Relaxed structures: Cu3Au(111) on LaAlO3(10−14) (rhombohedral perovskite structure)

The metal film is strained to fit the substrate, and the learned potential PET-MAD placed it. DFT then relaxed the substrate's upper half and the film's two nearest planes, with the rest of the film rigid.

The substrate's slab alone (24 Al, 24 La and 72 O atoms), relaxed in r2SCAN+rVV10:
120
Lattice="-3.0925 4.3695 0 -18.5217 -13.1086 0 0 0 29.5507" pbc="T T F"
O -19.473 -11.727 5.5
O -17.54 -7.912 5.5
O -13.299 -7.357 5.5
O -11.366 -3.542 5.5
O -7.125 -2.988 5.5
O -5.192 0.827 5.5
La -18.528 -9.826 6.442
La -15.433 -7.653 6.442
La -12.354 -5.456 6.442
La -9.259 -3.283 6.442
La -6.18 -1.087 6.442
La -3.085 1.086 6.442
O -13.912 -9.794 6.476
O -20.042 -7.679 6.476
O -7.738 -5.425 6.476
O -13.868 -3.309 6.476
O -1.564 -1.055 6.476
O -7.694 1.06 6.476
Al -18.639 -12.923 6.59
Al -12.465 -8.553 6.59
Al -18.391 -6.727 6.59
Al -6.291 -4.184 6.59
Al -12.217 -2.357 6.59
Al -6.043 2.012 6.59
O -16.293 -9.774 7.612
O -14.641 -5.561 7.612
O -10.119 -5.405 7.612
O -8.467 -1.191 7.612
O -3.945 -1.035 7.612
O -2.293 3.178 7.612
O -19.16 -12.089 8.087
O -12.986 -7.72 8.087
O -17.778 -7.495 8.087
O -6.812 -3.35 8.087
O -11.604 -3.126 8.087
O -5.43 1.244 8.087
Al -20.057 -10.909 9.183
La -13.877 -9.821 9.212
O -18.573 -9.735 9.175
Al -16.963 -8.734 9.183
O -15.363 -7.725 9.175
La -20.056 -7.638 9.212
Al -13.883 -6.54 9.183
La -7.704 -5.452 9.212
O -12.399 -5.365 9.175
Al -10.79 -4.365 9.183
O -9.189 -3.355 9.175
La -13.882 -3.268 9.212
Al -7.709 -2.17 9.183
La -1.53 -1.082 9.212
O -6.226 -0.996 9.175
Al -4.616 0.005 9.183
O -3.015 1.014 9.175
La -7.708 1.101 9.212
O -16.232 -9.94 10.459
O -10.058 -5.57 10.459
O -14.777 -5.448 10.459
O -3.884 -1.201 10.459
O -8.604 -1.079 10.459
O -2.43 3.291 10.459
O -19.232 -11.88 10.608
O -17.605 -7.633 10.608
O -13.058 -7.511 10.608
O -11.431 -3.263 10.608
O -6.884 -3.141 10.608
O -5.257 1.106 10.608
Al -18.501 -13.087 11.883
La -18.502 -9.814 11.854
O -13.928 -9.727 11.891
Al -12.327 -8.717 11.883
O -19.984 -7.716 11.891
La -15.413 -7.632 11.854
Al -18.5 -6.542 11.883
La -12.328 -5.445 11.854
O -7.754 -5.357 11.891
Al -6.154 -4.348 11.883
O -13.81 -3.347 11.891
La -9.239 -3.262 11.854
Al -12.326 -2.173 11.883
La -6.154 -1.075 11.854
O -1.58 -0.988 11.891
O -7.636 1.023 11.891
La -3.066 1.108 11.854
Al -6.152 2.197 11.883
O -16.305 -9.731 12.978
O -14.605 -5.587 12.978
O -10.131 -5.362 12.978
O -8.431 -1.217 12.978
O -3.957 -0.992 12.978
O -2.257 3.152 12.978
O -19.172 -12.048 13.454
O -12.998 -7.678 13.454
O -17.743 -7.521 13.454
O -6.824 -3.309 13.454
O -11.569 -3.151 13.454
O -5.395 1.218 13.454
Al -20.167 -10.726 14.474
Al -16.827 -8.899 14.474
Al -13.993 -6.356 14.474
Al -10.653 -4.53 14.474
Al -7.82 -1.987 14.474
Al -4.479 -0.16 14.474
O -18.516 -9.774 14.587
La -13.859 -9.8 14.624
O -15.38 -7.658 14.588
La -20.03 -7.628 14.623
O -12.342 -5.404 14.587
La -7.685 -5.431 14.624
La -13.856 -3.258 14.623
O -9.206 -3.288 14.588
La -1.511 -1.061 14.624
O -6.168 -1.034 14.587
La -7.682 1.111 14.623
O -3.032 1.081 14.588
O -15.993 -10.095 15.565
O -21.017 -9.542 15.565
O -9.819 -5.725 15.565
O -14.844 -5.172 15.565
O -3.645 -1.356 15.565
O -8.67 -0.803 15.565

The strained film alone (20 Au and 60 Cu atoms), relaxed in r2SCAN+rVV10:
80
Lattice="-3.0925 4.3695 0 -18.5217 -13.1086 0 0 0 29.5507" pbc="T T F"
Au -18.57 -10.055 17.871
Au -13.629 -9.181 17.871
Au -11.78 -3.937 17.871
Au -6.839 -3.063 17.871
Au -4.99 2.18 17.871
Cu -16.076 -9.765 17.95
Cu -20.067 -7.819 17.961
Cu -17.642 -7.431 17.959
Cu -15.125 -6.945 17.961
Cu -12.701 -6.558 17.959
Cu -10.184 -6.071 17.962
Cu -14.227 -4.522 17.95
Cu -9.286 -3.648 17.95
Cu -4.345 -2.774 17.95
Cu -10.852 -1.314 17.959
Cu -8.335 -0.827 17.961
Cu -5.911 -0.44 17.959
Cu -3.394 0.047 17.962
Cu -0.97 0.434 17.959
Cu -2.496 2.469 17.95
Cu -19.602 -11.185 20.028
Cu -17.154 -10.739 20.045
Cu -14.66 -10.311 20.028
Au -21.145 -9.012 20.019
Cu -18.678 -8.568 20.03
Au -16.204 -8.138 20.019
Cu -13.737 -7.694 20.03
Au -11.263 -7.264 20.019
Cu -15.305 -5.496 20.046
Cu -12.811 -5.068 20.028
Cu -10.363 -4.622 20.046
Cu -7.87 -4.194 20.028
Cu -5.422 -3.748 20.046
Cu -11.888 -2.451 20.03
Au -9.414 -2.021 20.019
Cu -6.947 -1.577 20.03
Au -4.473 -1.147 20.019
Cu -2.006 -0.703 20.03
Cu -6.021 1.049 20.028
Cu -3.573 1.495 20.046
Cu -18.179 -11.849 22.137
Cu -19.725 -9.664 22.137
Cu -17.254 -9.227 22.137
Cu -14.784 -8.79 22.137
Cu -12.313 -8.353 22.137
Au -18.801 -7.042 22.137
Cu -16.33 -6.605 22.137
Au -13.859 -6.168 22.137
Cu -11.389 -5.731 22.137
Au -8.918 -5.294 22.137
Cu -12.935 -3.547 22.137
Cu -10.464 -3.11 22.137
Cu -7.994 -2.673 22.137
Cu -5.523 -2.236 22.137
Cu -3.052 -1.799 22.137
Cu -9.54 -0.488 22.137
Au -7.069 -0.051 22.137
Cu -4.598 0.386 22.137
Au -2.128 0.823 22.137
Cu -3.674 3.008 22.137
Au -18.386 -10.246 24.282
Cu -15.915 -9.81 24.282
Au -13.445 -9.373 24.282
Cu -19.932 -8.062 24.282
Cu -17.462 -7.625 24.282
Cu -14.991 -7.188 24.282
Cu -12.52 -6.751 24.282
Cu -10.05 -6.314 24.282
Cu -14.067 -4.566 24.282
Au -11.596 -4.129 24.282
Cu -9.125 -3.692 24.282
Au -6.655 -3.255 24.282
Cu -4.184 -2.818 24.282
Cu -10.671 -1.507 24.282
Cu -8.201 -1.07 24.282
Cu -5.73 -0.634 24.282
Cu -3.259 -0.197 24.282
Cu -0.789 0.24 24.282
Au -4.806 1.988 24.282
Cu -2.335 2.425 24.282
